Relaxed structures from a DFT study of a Si vacancy near the interface of SiO2 on Si(001) under 1.5% biaxial compression

They can include metastable forms and reference structures, such as a clean host or a free molecule. Learned potentials proposed many of the starting structures, and made any amorphous part.

A periodic cell (H6O69Si132, charge +1, net moment 1 μB), relaxed in r2SCAN:
207
Lattice="10.7253 0 0 0 10.7253 0 0.5164 0.1638 30.357" pbc="T T T"
O 2.785 8.027 0.148
O 8.201 2.628 0.237
Si 4.344 4.021 0.622
Si 1.633 6.952 0.617
Si 3.895 9.149 0.618
Si 1.268 1.26 0.711
Si 7.143 1.495 0.788
Si 9.316 3.692 0.815
Si 7.338 7.221 0.784
Si 9 8.932 0.772
Si 2.773 5.277 1.87
Si 8.217 5.398 1.989
Si 5.495 8.046 1.973
Si 0.1 8.053 1.997
Si 2.796 10.733 1.971
Si 5.593 2.698 2.073
Si 8.176 10.643 2.144
Si 0.037 2.539 2.205
Si 4.161 6.605 3.299
Si 4.171 1.324 3.362
Si 1.474 3.976 3.365
Si 6.899 4.055 3.431
Si 9.583 6.649 3.419
Si 1.456 9.39 3.377
Si 6.74 9.37 3.462
Si 9.492 1.204 3.572
Si 2.819 2.643 4.75
Si 2.819 7.982 4.684
Si 8.171 2.651 4.822
Si 0.17 5.304 4.795
Si 5.487 5.329 4.775
Si 8.163 7.991 4.752
Si 5.449 10.719 4.824
Si 0.162 10.634 4.874
Si 4.16 3.965 6.15
Si 1.513 6.665 6.137
Si 4.12 9.314 6.137
Si 1.497 1.3 6.175
Si 6.821 1.315 6.186
Si 9.545 3.964 6.174
Si 6.838 6.658 6.157
Si 9.503 9.296 6.182
Si 2.841 5.322 7.527
Si 8.183 5.3 7.528
Si 0.14 7.962 7.531
Si 5.484 7.996 7.524
Si 2.804 10.65 7.54
Si 8.174 10.674 7.536
Si 0.146 2.623 7.556
Si 5.48 2.627 7.557
Si 4.157 1.249 8.916
Si 9.518 1.278 8.931
Si 1.501 3.972 8.9
Si 6.836 3.967 8.912
Si 4.173 6.648 8.937
Si 9.538 6.623 8.911
Si 1.466 9.305 8.921
Si 6.829 9.327 8.903
Si 2.846 2.631 10.265
Si 8.149 2.613 10.298
Si 5.535 5.313 10.314
Si 10.889 5.293 10.285
Si 2.804 7.969 10.319
Si 8.172 7.966 10.253
Si 5.476 10.624 10.303
Si 10.859 10.645 10.296
Si 1.521 1.274 11.617
Si 9.515 3.973 11.63
Si 9.491 9.29 11.639
Si 6.782 1.265 11.667
Si 4.185 3.959 11.667
Si 1.492 6.602 11.715
Si 6.888 6.644 11.703
Si 4.178 9.257 11.722
Si 10.857 2.599 12.926
Si 10.797 7.93 13.027
Si 8.088 10.587 12.986
Si 2.859 10.688 13.032
Si 5.496 2.647 13.091
Si 2.89 5.274 13.096
Si 8.245 5.318 13.087
Si 5.509 7.884 13.134
Si 9.462 1.253 14.209
Si 1.46 3.91 14.333
Si 1.463 9.294 14.277
Si 6.892 3.977 14.405
Si 4.221 1.253 14.508
Si 6.801 9.293 14.474
Si 4.267 6.491 14.607
Si 9.552 6.638 14.56
Si 10.806 10.647 15.547
Si 2.505 2.317 15.699
Si 8.279 2.609 15.695
Si 2.827 8.059 15.675
Si 0.321 5.298 15.821
Si 8.127 7.992 15.9
Si 5.549 10.681 15.915
O 1.158 1.146 16.193
Si 4.905 5.641 16.873
Si 9.902 3.679 17.008
Si 7.196 1.144 17.146
Si 1.943 6.479 17.103
Si 3.917 9.507 17.124
Si 9.343 9.613 17.119
O 2.386 2.744 17.322
O 5.425 4.175 17.438
O 3.371 5.743 17.513
Si 0.838 2.182 17.556
Si 6.705 7.098 17.605
H 2.946 10.489 17.689
O 8.303 10.762 17.678
H 9.423 4.043 18.347
O 6.667 2.051 18.403
O 10.066 8.885 18.385
O 1.209 6.977 18.468
Si 5.289 8.545 18.711
O 0.424 1.249 18.786
Si 6.176 3.558 18.761
O 9.455 6.391 19.139
O 7.435 4.498 19.195
Si 10.593 7.55 19.163
Si 7.87 6.063 19.402
O 5.917 9.84 19.498
O 4.697 7.529 19.863
O 5.193 3.485 20.028
Si 10.682 1.306 20.362
O 9.084 1.206 20.649
O 10.988 8.028 20.649
O 4.521 1.02 20.726
O 0.435 2.743 20.885
Si 5.474 10.47 20.93
O 7.644 6.439 20.967
O 0.633 10.704 20.997
Si 4.484 2.578 21.166
O 2.963 3.037 21.251
Si 4.471 7.738 21.464
Si 10.702 9.326 21.57
O 9.086 9.52 21.621
O 6.815 0.213 21.675
O 1.385 5.075 21.736
Si 8.407 0.258 21.801
Si 1.526 3.449 21.847
O 2.97 7.271 21.807
O 4.689 9.32 21.763
O 5.506 6.866 22.346
Si 6.992 6.231 22.44
O 5.221 2.725 22.591
Si 2.243 6.103 22.651
O 6.954 4.66 22.826
O 0.597 9.118 23.022
O 8.744 0.777 23.288
O 1.23 2.88 23.321
O 3.378 5.197 23.365
Si 6.149 3.516 23.65
O 7.815 7.003 23.597
O 1.353 6.749 23.82
H 1.716 3.205 24.087
Si 0.69 8.143 24.296
O 7.115 2.478 24.407
Si 7.98 1.139 24.668
O 5.259 4.214 24.809
Si 3.856 4.999 24.894
O 9.971 7.79 24.868
Si 8.515 7.164 25.049
O 7.024 10.631 25.149
O 1.546 8.902 25.406
O 2.7 4.075 25.565
O 4.018 6.42 25.625
O 9.13 1.414 25.761
O 8.599 5.716 25.785
O 7.74 8.205 26.005
O 5.246 8.753 26.031
Si 6.715 9.432 26.206
O 0.715 2.606 26.442
H 2.963 10.616 26.576
Si 4.416 7.536 26.731
Si 2.157 9.417 26.809
Si 9.944 2.173 26.92
Si 1.991 3.482 26.894
O 9.161 3.544 27.282
Si 8.816 5.125 27.28
O 3.088 8.198 27.369
O 3.042 2.528 27.658
O 5.161 4.115 27.714
O 6.842 10.034 27.707
O 0.967 9.762 27.848
O 1.611 4.715 27.857
O 5.28 6.781 27.878
O 5.325 1.417 28.039
O 10.023 5.956 27.998
O 7.467 5.324 28.129
O 10.087 1.146 28.167
Si 4.49 2.763 28.324
Si 5.894 5.39 28.425
Si 6.069 0.198 28.808
Si 0.567 5.43 28.86
Si 10.788 10.595 28.89
O 1.35 6.608 29.632
O 9.709 9.582 29.556
O 5.009 9.992 29.608
H 7.576 7.157 29.708
O 7.11 0.851 29.844
O 4.372 3.024 29.919
O 10.748 4.335 29.913
O 5.658 5.281 30.034
H 2.314 2.426 30.144
O 0.941 0.359 30.154

A periodic cell (H6O69Si132, charge -2), relaxed in r2SCAN:
207
Lattice="10.7253 0 0 0 10.7253 0 0.5164 0.1638 30.357" pbc="T T T"
O 2.796 8.059 0.116
O 8.213 2.661 0.208
Si 4.372 4.026 0.609
Si 1.647 6.98 0.59
Si 3.906 9.173 0.613
Si 1.291 1.284 0.715
Si 7.165 1.518 0.766
Si 9.325 3.72 0.807
Si 7.351 7.245 0.768
Si 9.018 8.948 0.764
Si 2.789 5.3 1.826
Si 2.821 0.036 1.967
Si 8.233 5.426 1.975
Si 0.123 8.075 1.979
Si 5.509 8.073 1.957
Si 5.622 2.717 2.058
Si 8.198 10.671 2.12
Si 0.054 2.571 2.188
Si 4.197 1.357 3.348
Si 1.494 4.016 3.336
Si 4.17 6.627 3.268
Si 6.92 4.081 3.415
Si 9.6 6.681 3.399
Si 1.474 9.415 3.364
Si 6.757 9.405 3.438
Si 9.51 1.232 3.553
Si 2.849 2.696 4.717
Si 5.497 5.356 4.743
Si 2.839 8.005 4.665
Si 8.184 8.031 4.726
Si 5.474 0.028 4.806
Si 8.192 2.679 4.806
Si 0.19 5.34 4.772
Si 0.182 10.667 4.856
Si 1.53 1.354 6.126
Si 4.187 4.002 6.139
Si 9.565 4.001 6.149
Si 1.529 6.694 6.121
Si 6.843 6.698 6.109
Si 4.141 9.348 6.108
Si 6.842 1.349 6.174
Si 9.521 9.33 6.166
Si 0.187 2.668 7.513
Si 5.503 2.66 7.549
Si 8.179 5.34 7.474
Si 2.864 5.36 7.513
Si 0.158 7.997 7.515
Si 5.513 8.041 7.494
Si 2.83 10.708 7.489
Si 8.199 10.712 7.527
Si 4.188 1.261 8.901
Si 9.566 1.33 8.887
Si 1.537 3.996 8.881
Si 6.862 4.016 8.889
Si 9.524 6.647 8.862
Si 4.186 6.718 8.904
Si 1.481 9.392 8.866
Si 6.854 9.36 8.895
Si 2.867 2.626 10.247
Si 8.23 2.677 10.248
Si 10.872 5.315 10.213
Si 8.201 7.997 10.244
Si 5.531 5.366 10.263
Si 2.838 8.104 10.254
Si 5.514 10.652 10.313
Si 10.876 10.698 10.28
Si 1.421 6.761 11.515
Si 1.546 1.279 11.641
Si 6.881 1.324 11.599
Si 4.192 3.991 11.601
Si 9.579 3.998 11.647
Si 9.509 9.347 11.635
Si 6.893 6.672 11.663
Si 4.198 9.311 11.772
Si 2.748 5.392 12.806
Si 10.894 2.59 12.986
Si 5.669 2.76 12.964
Si 8.245 5.331 13.036
Si 10.848 8.024 13.019
Si 8.112 10.627 12.993
Si 5.477 7.818 13.147
Si 2.9 10.771 13.125
Si 1.454 4.094 14.233
Si 9.534 1.201 14.298
Si 4.279 1.571 14.393
Si 4.227 6.13 14.442
Si 1.585 9.241 14.387
Si 6.74 9.338 14.446
Si 6.816 4.196 14.458
Si 9.459 6.761 14.464
Si 3.517 3.684 15.23
Si 8.26 2.68 15.614
Si 10.89 5.381 15.687
Si 2.995 7.784 15.685
Si 10.937 10.631 15.726
Si 5.46 0.09 15.814
Si 8.076 8.063 15.909
O 1.232 1.043 16.395
Si 9.953 3.658 16.908
Si 4.01 9.403 17.035
Si 7.153 1.206 17.054
Si 1.71 6.449 17.091
Si 9.288 9.645 17.128
Si 6.645 6.923 17.445
Si 0.89 2.142 17.549
Si 3.349 3.904 17.523
O 8.239 0.099 17.586
H 2.888 10.214 17.593
O 2.669 5.349 17.837
O 2.308 2.758 18.096
H 9.464 4.079 18.233
O 4.778 3.878 18.285
O 1.001 7.259 18.31
O 6.62 2.005 18.381
Si 5.396 8.435 18.625
O 9.752 8.955 18.551
O 10.88 1.29 18.74
Si 6.11 3.378 19.055
O 7.321 4.439 19.181
O 9.406 6.324 19.153
Si 10.404 7.597 19.153
Si 7.783 6.028 19.303
O 5.857 9.755 19.556
O 4.661 7.457 19.777
Si 10.616 1.26 20.317
O 5.641 3.071 20.571
O 9.04 1.181 20.732
O 10.875 7.97 20.669
O 0.497 2.612 20.935
O 7.613 6.3 20.946
O 0.596 10.644 20.91
Si 5.463 10.277 21.024
O 4.419 0.785 21.069
O 3.088 3.003 21.298
Si 4.45 7.55 21.367
Si 4.538 2.344 21.475
Si 10.704 9.297 21.562
O 2.923 7.149 21.73
O 1.381 4.934 21.753
O 9.111 9.522 21.815
O 6.798 10.813 21.76
Si 8.381 0.24 21.877
Si 1.602 3.317 21.851
O 4.779 9.063 21.859
O 5.388 6.545 22.225
Si 6.913 6.035 22.363
Si 2.211 6.014 22.614
O 6.927 4.472 22.836
O 5.066 2.531 23.006
O 0.726 9.109 22.978
O 8.672 0.878 23.338
O 1.362 2.746 23.347
O 3.343 5.158 23.4
O 7.603 6.87 23.586
Si 6.115 3.464 23.809
O 1.298 6.676 23.768
H 1.88 3.105 24.073
Si 0.635 8.078 24.202
O 9.84 7.779 24.584
O 7.1 2.512 24.667
Si 7.969 1.155 24.753
O 5.301 4.354 24.899
Si 3.844 5.034 24.915
Si 8.435 7.115 24.939
O 7.032 10.618 25.191
O 1.37 8.722 25.47
O 2.737 4.059 25.603
O 3.915 6.471 25.636
O 8.644 5.705 25.732
O 9.157 1.363 25.831
O 7.732 8.159 25.963
O 5.246 8.751 26.044
Si 6.729 9.397 26.212
H 2.849 10.577 26.323
O 0.727 2.61 26.475
Si 4.381 7.559 26.736
Si 2.084 9.399 26.741
Si 2.013 3.476 26.917
Si 9.955 2.184 26.955
Si 8.83 5.145 27.236
O 9.161 3.559 27.271
O 3.079 8.271 27.375
O 3.058 2.511 27.678
O 5.184 4.098 27.706
O 6.87 9.986 27.721
O 0.976 9.843 27.828
O 1.639 4.718 27.872
O 5.234 6.768 27.868
O 5.354 1.402 28.004
O 10.044 5.967 27.955
O 7.468 5.372 28.06
O 10.102 1.205 28.237
Si 4.519 2.745 28.319
Si 5.901 5.392 28.397
Si 6.1 0.192 28.795
Si 0.578 5.454 28.844
Si 10.805 10.629 28.91
O 9.731 9.594 29.54
O 1.354 6.648 29.597
O 5.027 10.014 29.599
H 7.593 7.182 29.689
O 7.141 0.875 29.809
O 4.416 3.007 29.911
O 10.748 4.371 29.895
O 5.694 5.273 30.005
H 2.321 2.432 30.117
O 0.968 0.357 30.175

A periodic cell (H6O69Si132, charge -2), relaxed in r2SCAN:
207
Lattice="10.7253 0 0 0 10.7253 0 0.5164 0.1638 30.357" pbc="T T T"
O 2.773 8.047 0.124
O 8.188 2.641 0.227
Si 4.362 4.023 0.62
Si 1.626 6.967 0.61
Si 3.89 9.163 0.608
Si 1.268 1.294 0.719
Si 7.139 1.5 0.791
Si 9.296 3.707 0.824
Si 7.335 7.242 0.786
Si 9.006 8.949 0.779
Si 2.772 5.287 1.849
Si 2.791 0.025 1.967
Si 8.204 5.415 1.997
Si 0.101 8.064 2.002
Si 5.485 8.065 1.971
Si 5.595 2.706 2.081
Si 8.174 10.658 2.148
Si 10.746 2.555 2.209
Si 4.146 6.622 3.295
Si 4.16 1.343 3.367
Si 1.467 3.998 3.359
Si 6.888 4.071 3.445
Si 9.572 6.668 3.425
Si 1.449 9.41 3.382
Si 6.729 9.391 3.464
Si 9.479 1.223 3.584
Si 2.807 8 4.692
Si 2.811 2.671 4.753
Si 8.159 2.669 4.84
Si 0.162 5.324 4.798
Si 5.465 5.349 4.78
Si 8.15 8.013 4.758
Si 5.439 10.74 4.831
Si 0.15 10.653 4.882
Si 1.495 6.687 6.149
Si 4.106 9.339 6.144
Si 1.486 1.33 6.172
Si 6.804 1.337 6.205
Si 4.142 3.994 6.169
Si 9.536 3.987 6.184
Si 6.816 6.682 6.156
Si 9.484 9.318 6.195
Si 8.16 5.324 7.526
Si 5.468 8.021 7.531
Si 10.843 7.984 7.547
Si 2.794 10.69 7.541
Si 0.138 2.645 7.563
Si 5.469 2.66 7.576
Si 2.814 5.347 7.551
Si 8.155 10.694 7.56
Si 4.136 1.291 8.932
Si 9.507 1.308 8.941
Si 1.472 3.994 8.928
Si 6.834 3.996 8.937
Si 9.498 6.643 8.919
Si 4.152 6.685 8.949
Si 6.797 9.35 8.929
Si 1.444 9.354 8.915
Si 8.163 2.643 10.325
Si 2.831 2.666 10.301
Si 5.51 5.341 10.32
Si 10.821 5.296 10.297
Si 2.786 8.037 10.311
Si 8.133 7.975 10.28
Si 5.455 10.674 10.322
Si 10.843 10.679 10.313
Si 1.441 6.649 11.639
Si 9.46 9.316 11.642
Si 1.498 1.304 11.652
Si 6.776 1.311 11.682
Si 4.188 3.991 11.697
Si 9.489 3.992 11.725
Si 6.85 6.647 11.742
Si 4.131 9.341 11.744
Si 10.888 2.633 13.014
Si 2.847 5.386 13.008
Si 10.755 7.928 13
Si 8.083 10.622 13.003
Si 5.546 2.703 13.125
Si 5.446 7.936 13.112
Si 2.828 10.76 13.107
Si 8.111 5.255 13.178
Si 9.448 1.275 14.264
Si 1.551 3.995 14.334
Si 1.383 9.309 14.258
Si 4.163 1.424 14.533
Si 9.472 6.643 14.52
Si 6.754 9.318 14.467
Si 4.18 6.578 14.559
Si 6.657 4.12 14.667
Si 2.762 8.103 15.646
Si 10.718 10.572 15.583
Si 8.214 2.644 15.678
Si 0.271 5.323 15.748
Si 3.214 3.188 15.824
Si 7.992 7.904 15.889
Si 5.493 10.748 15.871
O 1.081 0.783 16.388
Si 4.668 5.076 16.541
Si 9.981 3.589 16.898
Si 1.913 6.459 17.036
Si 7.187 1.121 17.135
Si 3.921 9.498 17.091
Si 9.231 9.499 17.058
O 2.453 2.726 17.268
Si 0.96 2.07 17.364
O 3.288 5.662 17.419
Si 6.542 6.784 17.426
O 8.249 10.689 17.647
O 5.298 4.05 17.736
H 3.025 10.436 17.822
H 9.591 3.962 18.271
O 1.183 6.944 18.426
O 9.994 8.829 18.356
O 6.687 1.923 18.482
Si 5.279 8.357 18.579
O 0.53 1.455 18.818
Si 6.218 3.43 18.88
O 9.424 6.327 19.093
Si 10.55 7.49 19.09
O 7.514 4.355 19.233
Si 7.833 5.963 19.287
O 5.911 9.646 19.443
O 4.609 7.419 19.784
Si 10.722 1.283 20.313
O 5.374 3.329 20.263
O 9.113 1.126 20.581
O 10.956 7.946 20.6
O 4.531 0.867 20.772
O 7.607 6.356 20.89
Si 5.501 10.307 20.855
O 0.655 10.628 20.883
O 0.401 2.61 21.122
Si 4.516 2.412 21.252
O 2.995 2.907 21.284
Si 4.442 7.617 21.371
Si 10.74 9.268 21.488
O 6.843 10.81 21.596
Si 8.428 0.204 21.731
O 4.734 9.174 21.739
O 9.134 9.473 21.663
O 1.406 4.948 21.786
O 2.937 7.195 21.789
Si 1.58 3.325 21.929
Si 6.94 6.108 22.331
O 5.437 6.693 22.257
Si 2.24 6.028 22.643
O 5.157 2.547 22.748
O 6.92 4.537 22.761
O 0.693 9.068 22.936
O 8.711 0.791 23.221
O 3.388 5.159 23.392
O 1.398 2.814 23.453
O 7.697 6.891 23.548
Si 6.138 3.443 23.661
O 1.341 6.68 23.817
H 1.927 3.204 24.154
Si 0.663 8.092 24.204
O 7.14 2.471 24.473
Si 8.015 1.126 24.628
O 9.892 7.777 24.666
O 5.303 4.218 24.825
Si 3.901 5 24.9
Si 8.466 7.118 24.943
O 7.078 10.614 25.149
O 1.43 8.816 25.41
O 2.759 4.096 25.628
O 4.062 6.436 25.608
O 9.202 1.393 25.699
O 8.626 5.699 25.731
O 7.73 8.158 25.948
O 5.257 8.776 26.052
Si 6.749 9.415 26.192
H 2.9 10.577 26.442
O 0.742 2.623 26.468
Si 4.426 7.547 26.722
Si 2.109 9.385 26.752
Si 9.96 2.168 26.883
Si 2.024 3.484 26.926
O 9.149 3.529 27.232
Si 8.827 5.117 27.227
O 3.077 8.2 27.328
O 3.065 2.507 27.677
O 5.181 4.106 27.707
O 6.885 10.012 27.701
O 0.971 9.769 27.834
O 1.646 4.703 27.908
O 10.046 5.933 27.944
O 5.27 6.779 27.881
O 5.358 1.403 28.016
O 10.076 1.141 28.134
O 7.478 5.341 28.076
Si 4.524 2.747 28.322
Si 5.91 5.39 28.409
Si 6.097 0.182 28.795
Si 0.565 5.434 28.861
Si 10.798 10.612 28.877
O 1.324 6.633 29.623
O 9.729 9.604 29.559
O 5.022 9.985 29.585
H 7.58 7.175 29.706
O 7.121 0.848 29.837
O 4.418 3.007 29.914
O 10.716 4.356 29.909
O 5.689 5.27 30.017
O 0.969 0.415 30.105
H 2.328 2.484 30.184

A periodic cell (H6O69Si132, charge -1, net moment 1 μB), relaxed in r2SCAN:
207
Lattice="10.7253 0 0 0 10.7253 0 0.5164 0.1638 30.357" pbc="T T T"
O 2.767 8.029 0.135
O 8.188 2.623 0.232
Si 4.33 4.016 0.627
Si 1.619 6.951 0.617
Si 3.877 9.15 0.611
Si 1.243 1.266 0.718
Si 7.127 1.493 0.791
Si 9.297 3.686 0.828
Si 7.317 7.217 0.778
Si 8.982 8.925 0.765
Si 2.753 5.274 1.865
Si 8.19 5.393 1.988
Si 0.079 8.045 1.991
Si 5.473 8.044 1.967
Si 2.772 10.728 1.967
Si 5.573 2.688 2.073
Si 8.158 10.635 2.138
Si 10.741 2.535 2.216
Si 4.137 6.603 3.293
Si 4.147 1.318 3.359
Si 1.455 3.977 3.367
Si 6.874 4.045 3.433
Si 9.557 6.644 3.414
Si 1.431 9.382 3.374
Si 6.718 9.366 3.457
Si 9.468 1.192 3.573
Si 2.799 2.641 4.748
Si 2.79 7.972 4.683
Si 8.137 7.984 4.749
Si 8.145 2.636 4.823
Si 0.141 5.299 4.793
Si 5.454 5.321 4.768
Si 5.423 10.712 4.82
Si 0.134 10.621 4.874
Si 6.809 6.643 6.143
Si 1.477 6.66 6.139
Si 4.091 9.306 6.129
Si 1.473 1.295 6.161
Si 6.792 1.305 6.19
Si 4.13 3.967 6.156
Si 9.521 3.951 6.17
Si 9.472 9.286 6.186
Si 10.846 2.605 7.548
Si 2.787 5.308 7.534
Si 8.151 5.285 7.514
Si 5.45 7.974 7.505
Si 10.83 7.955 7.539
Si 2.778 10.651 7.526
Si 8.14 10.658 7.544
Si 5.461 2.634 7.556
Si 4.126 1.262 8.896
Si 9.495 1.267 8.927
Si 1.452 3.949 8.918
Si 6.827 3.959 8.926
Si 4.128 6.642 8.921
Si 9.495 6.599 8.904
Si 1.43 9.322 8.91
Si 6.788 9.291 8.894
Si 2.812 2.61 10.278
Si 8.157 2.603 10.313
Si 5.482 5.298 10.29
Si 10.81 5.254 10.296
Si 8.128 7.927 10.255
Si 2.771 7.989 10.291
Si 5.441 10.623 10.257
Si 10.828 10.647 10.308
Si 6.788 1.21 11.619
Si 1.437 6.606 11.638
Si 9.461 9.255 11.62
Si 1.483 1.275 11.655
Si 4.178 3.928 11.665
Si 9.477 3.945 11.73
Si 6.805 6.618 11.7
Si 4.103 9.335 11.688
Si 5.474 2.512 13.029
Si 10.912 2.623 13.038
Si 2.85 5.318 12.994
Si 10.744 7.88 12.996
Si 5.46 7.993 13.039
Si 8.095 10.562 12.982
Si 8.081 5.251 13.131
Si 2.774 10.672 13.096
Si 9.518 1.168 14.218
Si 1.381 9.216 14.301
Si 1.535 4.022 14.396
Si 4.071 6.744 14.43
Si 4.112 1.302 14.522
Si 6.819 3.76 14.478
Si 9.449 6.581 14.489
Si 6.756 9.311 14.476
O 4.966 5.958 15.588
Si 10.777 10.542 15.612
Si 8.341 2.478 15.688
Si 3.173 3.067 15.819
Si 10.988 5.399 15.793
Si 2.619 7.932 15.764
Si 8.102 7.951 15.842
Si 5.475 10.693 15.904
Si 5.151 4.394 16.03
O 1.133 0.822 16.338
Si 10.03 3.592 16.881
Si 3.901 9.372 17.066
Si 9.312 9.497 17.108
Si 7.215 1.062 17.16
Si 1.979 6.181 17.219
O 2.529 2.651 17.313
Si 0.997 2.055 17.385
O 5.665 4.265 17.583
Si 7.005 7.147 17.737
O 8.263 10.633 17.704
H 3.041 10.307 17.849
H 9.544 3.91 18.238
O 6.768 1.998 18.444
O 10.028 8.759 18.384
O 1.317 6.985 18.541
Si 5.316 8.425 18.631
O 0.525 1.392 18.796
Si 6.359 3.52 18.845
Si 10.691 7.51 19.199
O 7.619 4.421 19.341
O 9.653 6.262 19.316
O 5.822 9.808 19.405
Si 8.057 5.995 19.481
O 4.743 7.461 19.852
O 5.336 3.44 20.089
Si 10.736 1.378 20.319
O 9.128 1.254 20.594
O 4.501 1.002 20.746
O 11.062 8.085 20.673
Si 5.474 10.448 20.842
O 0.441 2.78 20.972
O 7.732 6.413 21.031
O 0.664 10.77 20.992
Si 4.521 2.563 21.166
O 3.017 3.096 21.215
Si 4.524 7.718 21.432
O 6.839 0.228 21.531
Si 10.738 9.391 21.548
O 9.118 9.567 21.592
Si 8.422 0.301 21.709
O 4.764 9.294 21.743
Si 1.585 3.477 21.849
O 1.414 5.102 21.756
O 3.016 7.296 21.814
O 5.531 6.834 22.345
Si 7.018 6.211 22.457
O 5.206 2.703 22.632
Si 2.268 6.143 22.645
O 6.969 4.644 22.875
O 0.585 9.193 23.036
O 8.691 0.827 23.221
O 1.365 2.903 23.343
O 3.388 5.233 23.389
O 7.8 7.003 23.638
Si 6.138 3.506 23.672
O 1.372 6.805 23.807
H 1.861 3.263 24.084
Si 0.692 8.188 24.277
O 7.088 2.471 24.463
Si 7.98 1.137 24.63
O 5.254 4.216 24.834
Si 3.864 5.018 24.906
O 9.982 7.804 24.869
Si 8.532 7.169 25.062
O 7.057 10.609 25.135
O 1.543 8.927 25.414
O 2.702 4.101 25.584
O 9.153 1.406 25.71
O 4.027 6.431 25.652
O 8.623 5.717 25.792
O 7.766 8.199 26.045
O 5.267 8.755 26.039
Si 6.74 9.431 26.207
O 0.715 2.604 26.438
H 2.962 10.635 26.587
Si 4.429 7.549 26.744
Si 2.159 9.431 26.812
Si 9.94 2.16 26.889
Si 1.985 3.483 26.893
O 9.152 3.526 27.264
Si 8.812 5.109 27.279
O 3.101 8.221 27.374
O 3.033 2.523 27.653
O 5.139 4.123 27.717
O 6.846 10.05 27.703
O 1.598 4.703 27.87
O 5.285 6.791 27.897
O 0.975 9.764 27.862
O 5.316 1.422 28.033
O 10.008 5.936 28.016
O 10.067 1.127 28.133
O 7.456 5.301 28.119
Si 4.478 2.765 28.323
Si 5.887 5.388 28.431
Si 6.059 0.201 28.804
Si 0.556 5.417 28.874
Si 10.771 10.594 28.885
O 9.694 9.576 29.544
O 1.338 6.606 29.627
O 4.996 9.991 29.595
H 7.557 7.155 29.7
O 7.095 0.855 29.84
O 4.356 3.022 29.916
O 10.742 4.325 29.928
O 5.655 5.27 30.037
O 0.903 0.382 30.149
H 2.296 2.429 30.15
